Relaxed structures from a DFT study of ZnF2 adsorbed on Ir(111)

They can include metastable forms and reference structures, such as a clean host or a free molecule. Learned potentials proposed many of the starting structures, and made any amorphous part.

A slab (F2Ir96Zn), relaxed in rev-vdW-DF2 with the first 64 atoms held:
99
Lattice="10.9144 0 0 -5.4572 9.4522 0 0 0 27.5" pbc="T T F"
Ir 1.364 0.788 6
Ir 4.093 0.788 6
Ir 6.822 0.788 6
Ir 9.55 0.788 6
Ir 0 3.151 6
Ir 2.729 3.151 6
Ir 5.457 3.151 6
Ir 8.186 3.151 6
Ir -1.364 5.514 6
Ir 1.364 5.514 6
Ir 4.093 5.514 6
Ir 6.822 5.514 6
Ir -2.729 7.877 6
Ir 0 7.877 6
Ir 2.729 7.877 6
Ir 5.457 7.877 6
Ir 0 0 8.228
Ir 2.729 0 8.228
Ir 5.457 0 8.228
Ir 8.186 0 8.228
Ir -1.364 2.363 8.228
Ir 1.364 2.363 8.228
Ir 4.093 2.363 8.228
Ir 6.822 2.363 8.228
Ir -2.729 4.726 8.228
Ir 0 4.726 8.228
Ir 2.729 4.726 8.228
Ir 5.457 4.726 8.228
Ir -4.093 7.089 8.228
Ir -1.364 7.089 8.228
Ir 1.364 7.089 8.228
Ir 4.093 7.089 8.228
Ir 0 1.575 10.456
Ir 2.729 1.575 10.456
Ir 5.457 1.575 10.456
Ir 8.186 1.575 10.456
Ir -1.364 3.938 10.456
Ir 1.364 3.938 10.456
Ir 4.093 3.938 10.456
Ir 6.822 3.938 10.456
Ir -2.729 6.301 10.456
Ir 0 6.301 10.456
Ir 2.729 6.301 10.456
Ir 5.457 6.301 10.456
Ir -4.093 8.665 10.456
Ir -1.364 8.665 10.456
Ir 1.364 8.665 10.456
Ir 4.093 8.665 10.456
Ir 1.364 0.788 12.684
Ir 4.093 0.788 12.684
Ir 6.822 0.788 12.684
Ir 9.55 0.788 12.684
Ir 0 3.151 12.684
Ir 2.729 3.151 12.684
Ir 5.457 3.151 12.684
Ir 8.186 3.151 12.684
Ir -1.364 5.514 12.684
Ir 1.364 5.514 12.684
Ir 4.093 5.514 12.684
Ir 6.822 5.514 12.684
Ir -2.729 7.877 12.684
Ir 0 7.877 12.684
Ir 2.729 7.877 12.684
Ir 5.457 7.877 12.684
Ir 8.19 0.005 14.906
Ir -1.362 2.359 14.89
Ir 1.369 2.361 14.898
Ir 4.098 2.361 14.899
Ir 6.831 2.36 14.892
Ir -2.724 4.725 14.927
Ir -0.003 4.722 14.9
Ir 2.732 4.722 14.902
Ir 5.467 4.724 14.9
Ir -4.076 7.076 14.931
Ir -1.373 7.075 14.93
Ir 1.364 7.086 14.897
Ir 4.1 7.086 14.899
Ir -5.453 9.449 14.902
Ir -2.724 9.447 14.898
Ir 0.004 9.449 14.9
Ir 0.015 1.566 17.083
Ir 2.742 1.569 17.081
Ir 5.467 1.566 17.084
Ir 8.198 1.557 17.087
Ir -1.321 3.913 17.095
Ir 1.378 3.93 17.082
Ir 4.103 3.929 17.081
Ir 6.801 3.918 17.093
Ir -2.718 6.311 17.139
Ir 0.037 6.294 17.077
Ir 2.74 6.295 17.083
Ir 5.443 6.294 17.079
Ir -4.088 8.679 17.08
Ir -1.346 8.675 17.078
Ir 1.376 8.656 17.081
Ir 4.103 8.657 17.082
F -2.712 6.143 19.194
Zn 8.193 4.029 19.304
F 8.195 3.412 20.966

A slab (F2Ir96Zn), relaxed in rev-vdW-DF2 with the first 64 atoms held:
99
Lattice="10.9144 0 0 -5.4572 9.4522 0 0 0 27.5" pbc="T T F"
Ir 1.364 0.788 6
Ir 4.093 0.788 6
Ir 6.822 0.788 6
Ir 9.55 0.788 6
Ir 0 3.151 6
Ir 2.729 3.151 6
Ir 5.457 3.151 6
Ir 8.186 3.151 6
Ir -1.364 5.514 6
Ir 1.364 5.514 6
Ir 4.093 5.514 6
Ir 6.822 5.514 6
Ir -2.729 7.877 6
Ir 0 7.877 6
Ir 2.729 7.877 6
Ir 5.457 7.877 6
Ir 0 0 8.228
Ir 2.729 0 8.228
Ir 5.457 0 8.228
Ir 8.186 0 8.228
Ir -1.364 2.363 8.228
Ir 1.364 2.363 8.228
Ir 4.093 2.363 8.228
Ir 6.822 2.363 8.228
Ir -2.729 4.726 8.228
Ir 0 4.726 8.228
Ir 2.729 4.726 8.228
Ir 5.457 4.726 8.228
Ir -4.093 7.089 8.228
Ir -1.364 7.089 8.228
Ir 1.364 7.089 8.228
Ir 4.093 7.089 8.228
Ir 0 1.575 10.456
Ir 2.729 1.575 10.456
Ir 5.457 1.575 10.456
Ir 8.186 1.575 10.456
Ir -1.364 3.938 10.456
Ir 1.364 3.938 10.456
Ir 4.093 3.938 10.456
Ir 6.822 3.938 10.456
Ir -2.729 6.301 10.456
Ir 0 6.301 10.456
Ir 2.729 6.301 10.456
Ir 5.457 6.301 10.456
Ir -4.093 8.665 10.456
Ir -1.364 8.665 10.456
Ir 1.364 8.665 10.456
Ir 4.093 8.665 10.456
Ir 1.364 0.788 12.684
Ir 4.093 0.788 12.684
Ir 6.822 0.788 12.684
Ir 9.55 0.788 12.684
Ir 0 3.151 12.684
Ir 2.729 3.151 12.684
Ir 5.457 3.151 12.684
Ir 8.186 3.151 12.684
Ir -1.364 5.514 12.684
Ir 1.364 5.514 12.684
Ir 4.093 5.514 12.684
Ir 6.822 5.514 12.684
Ir -2.729 7.877 12.684
Ir 0 7.877 12.684
Ir 2.729 7.877 12.684
Ir 5.457 7.877 12.684
Ir -1.36 2.357 14.896
Ir 1.367 2.361 14.902
Ir 4.097 2.36 14.9
Ir 6.828 2.357 14.901
Ir -2.725 4.724 14.9
Ir 0.007 4.726 14.896
Ir 2.734 4.723 14.889
Ir 5.46 4.729 14.903
Ir -1.356 7.086 14.901
Ir 1.373 7.095 14.926
Ir 4.092 7.09 14.908
Ir 6.82 7.085 14.903
Ir -5.453 9.449 14.889
Ir -2.724 9.45 14.9
Ir 0.018 9.442 14.933
Ir 2.727 9.442 14.926
Ir 0.011 1.569 17.079
Ir 2.737 1.571 17.082
Ir 5.46 1.591 17.08
Ir 8.204 1.592 17.079
Ir -1.352 3.931 17.083
Ir 1.375 3.932 17.079
Ir 4.104 3.927 17.081
Ir 6.834 3.933 17.082
Ir -2.718 6.294 17.082
Ir -0.005 6.277 17.079
Ir 2.747 6.265 17.094
Ir 5.476 6.291 17.094
Ir -4.077 8.661 17.081
Ir -1.376 8.655 17.08
Ir 1.357 8.668 17.135
Ir 4.134 8.667 17.094
F 1.475 8.6 19.195
Zn 3.297 7.548 19.311
F 3.837 7.239 20.97

A slab (F2Ir96Zn), relaxed in rev-vdW-DF2 with the first 64 atoms held:
99
Lattice="10.9144 0 0 -5.4572 9.4522 0 0 0 27.5" pbc="T T F"
Ir 1.364 0.788 6
Ir 4.093 0.788 6
Ir 6.822 0.788 6
Ir 9.55 0.788 6
Ir 0 3.151 6
Ir 2.729 3.151 6
Ir 5.457 3.151 6
Ir 8.186 3.151 6
Ir -1.364 5.514 6
Ir 1.364 5.514 6
Ir 4.093 5.514 6
Ir 6.822 5.514 6
Ir -2.729 7.877 6
Ir 0 7.877 6
Ir 2.729 7.877 6
Ir 5.457 7.877 6
Ir 0 0 8.228
Ir 2.729 0 8.228
Ir 5.457 0 8.228
Ir 8.186 0 8.228
Ir -1.364 2.363 8.228
Ir 1.364 2.363 8.228
Ir 4.093 2.363 8.228
Ir 6.822 2.363 8.228
Ir -2.729 4.726 8.228
Ir 0 4.726 8.228
Ir 2.729 4.726 8.228
Ir 5.457 4.726 8.228
Ir -4.093 7.089 8.228
Ir -1.364 7.089 8.228
Ir 1.364 7.089 8.228
Ir 4.093 7.089 8.228
Ir 0 1.575 10.456
Ir 2.729 1.575 10.456
Ir 5.457 1.575 10.456
Ir 8.186 1.575 10.456
Ir -1.364 3.938 10.456
Ir 1.364 3.938 10.456
Ir 4.093 3.938 10.456
Ir 6.822 3.938 10.456
Ir -2.729 6.301 10.456
Ir 0 6.301 10.456
Ir 2.729 6.301 10.456
Ir 5.457 6.301 10.456
Ir -4.093 8.665 10.456
Ir -1.364 8.665 10.456
Ir 1.364 8.665 10.456
Ir 4.093 8.665 10.456
Ir 1.364 0.788 12.684
Ir 4.093 0.788 12.684
Ir 6.822 0.788 12.684
Ir 9.55 0.788 12.684
Ir 0 3.151 12.684
Ir 2.729 3.151 12.684
Ir 5.457 3.151 12.684
Ir 8.186 3.151 12.684
Ir -1.364 5.514 12.684
Ir 1.364 5.514 12.684
Ir 4.093 5.514 12.684
Ir 6.822 5.514 12.684
Ir -2.729 7.877 12.684
Ir 0 7.877 12.684
Ir 2.729 7.877 12.684
Ir 5.457 7.877 12.684
Ir -1.353 2.356 14.899
Ir 1.369 2.355 14.895
Ir 4.096 2.353 14.896
Ir 6.819 2.355 14.895
Ir -2.724 4.724 14.891
Ir 0.006 4.721 14.898
Ir 2.733 4.721 14.895
Ir 5.459 4.72 14.898
Ir -4.085 7.1 14.921
Ir -1.362 7.1 14.921
Ir 1.368 7.085 14.897
Ir 4.098 7.084 14.894
Ir -5.441 9.445 14.918
Ir -0.007 9.444 14.915
Ir 2.733 9.45 14.892
Ir -2.723 9.448 14.958
Ir -0.005 1.586 17.077
Ir 2.736 1.632 17.113
Ir 5.484 1.583 17.075
Ir 8.196 1.568 17.078
Ir -1.356 3.929 17.079
Ir 1.375 3.937 17.078
Ir 4.107 3.934 17.079
Ir 6.835 3.928 17.079
Ir -2.716 6.26 17.072
Ir 0.024 6.271 17.076
Ir 2.742 6.292 17.079
Ir 5.457 6.275 17.074
Ir -4.129 8.627 17.133
Ir -1.302 8.624 17.132
Ir 1.399 8.656 17.074
Ir 4.083 8.652 17.074
Zn 2.751 0.451 19.267
F -4.186 8.623 19.313
F -1.23 8.619 19.312

A slab (F2Ir96Zn), relaxed in rev-vdW-DF2 with the first 64 atoms held:
99
Lattice="10.9144 0 0 -5.4572 9.4522 0 0 0 27.5" pbc="T T F"
Ir 1.364 0.788 6
Ir 4.093 0.788 6
Ir 6.822 0.788 6
Ir 9.55 0.788 6
Ir 0 3.151 6
Ir 2.729 3.151 6
Ir 5.457 3.151 6
Ir 8.186 3.151 6
Ir -1.364 5.514 6
Ir 1.364 5.514 6
Ir 4.093 5.514 6
Ir 6.822 5.514 6
Ir -2.729 7.877 6
Ir 0 7.877 6
Ir 2.729 7.877 6
Ir 5.457 7.877 6
Ir 0 0 8.228
Ir 2.729 0 8.228
Ir 5.457 0 8.228
Ir 8.186 0 8.228
Ir -1.364 2.363 8.228
Ir 1.364 2.363 8.228
Ir 4.093 2.363 8.228
Ir 6.822 2.363 8.228
Ir -2.729 4.726 8.228
Ir 0 4.726 8.228
Ir 2.729 4.726 8.228
Ir 5.457 4.726 8.228
Ir -4.093 7.089 8.228
Ir -1.364 7.089 8.228
Ir 1.364 7.089 8.228
Ir 4.093 7.089 8.228
Ir 0 1.575 10.456
Ir 2.729 1.575 10.456
Ir 5.457 1.575 10.456
Ir 8.186 1.575 10.456
Ir -1.364 3.938 10.456
Ir 1.364 3.938 10.456
Ir 4.093 3.938 10.456
Ir 6.822 3.938 10.456
Ir -2.729 6.301 10.456
Ir 0 6.301 10.456
Ir 2.729 6.301 10.456
Ir 5.457 6.301 10.456
Ir -4.093 8.665 10.456
Ir -1.364 8.665 10.456
Ir 1.364 8.665 10.456
Ir 4.093 8.665 10.456
Ir 1.364 0.788 12.684
Ir 4.093 0.788 12.684
Ir 6.822 0.788 12.684
Ir 9.55 0.788 12.684
Ir 0 3.151 12.684
Ir 2.729 3.151 12.684
Ir 5.457 3.151 12.684
Ir 8.186 3.151 12.684
Ir -1.364 5.514 12.684
Ir 1.364 5.514 12.684
Ir 4.093 5.514 12.684
Ir 6.822 5.514 12.684
Ir -2.729 7.877 12.684
Ir 0 7.877 12.684
Ir 2.729 7.877 12.684
Ir 5.457 7.877 12.684
Ir 0.003 0.001 14.903
Ir 5.463 0.001 14.902
Ir 8.191 0.013 14.929
Ir 1.367 2.362 14.896
Ir 4.1 2.362 14.898
Ir 6.837 2.359 14.927
Ir 9.546 2.358 14.925
Ir -2.724 4.717 14.907
Ir 0.003 4.721 14.89
Ir 2.733 4.723 14.9
Ir 5.461 4.724 14.893
Ir -4.086 7.083 14.903
Ir -1.363 7.082 14.903
Ir 1.369 7.087 14.899
Ir 4.096 7.087 14.899
Ir -2.725 9.447 14.898
Ir 8.199 1.548 17.135
Ir 0.039 1.565 17.08
Ir 2.742 1.568 17.081
Ir 5.443 1.562 17.081
Ir 1.377 3.931 17.079
Ir 4.103 3.931 17.079
Ir -1.331 3.95 17.094
Ir 6.811 3.953 17.096
Ir -2.716 6.302 17.091
Ir 0.017 6.294 17.081
Ir 2.739 6.293 17.081
Ir 5.464 6.296 17.081
Ir 1.364 8.642 17.078
Ir 4.118 8.638 17.079
Ir -4.079 8.657 17.084
Ir -1.353 8.656 17.082
F 8.207 1.659 19.196
Zn 8.188 3.76 19.312
F 8.195 4.392 20.968
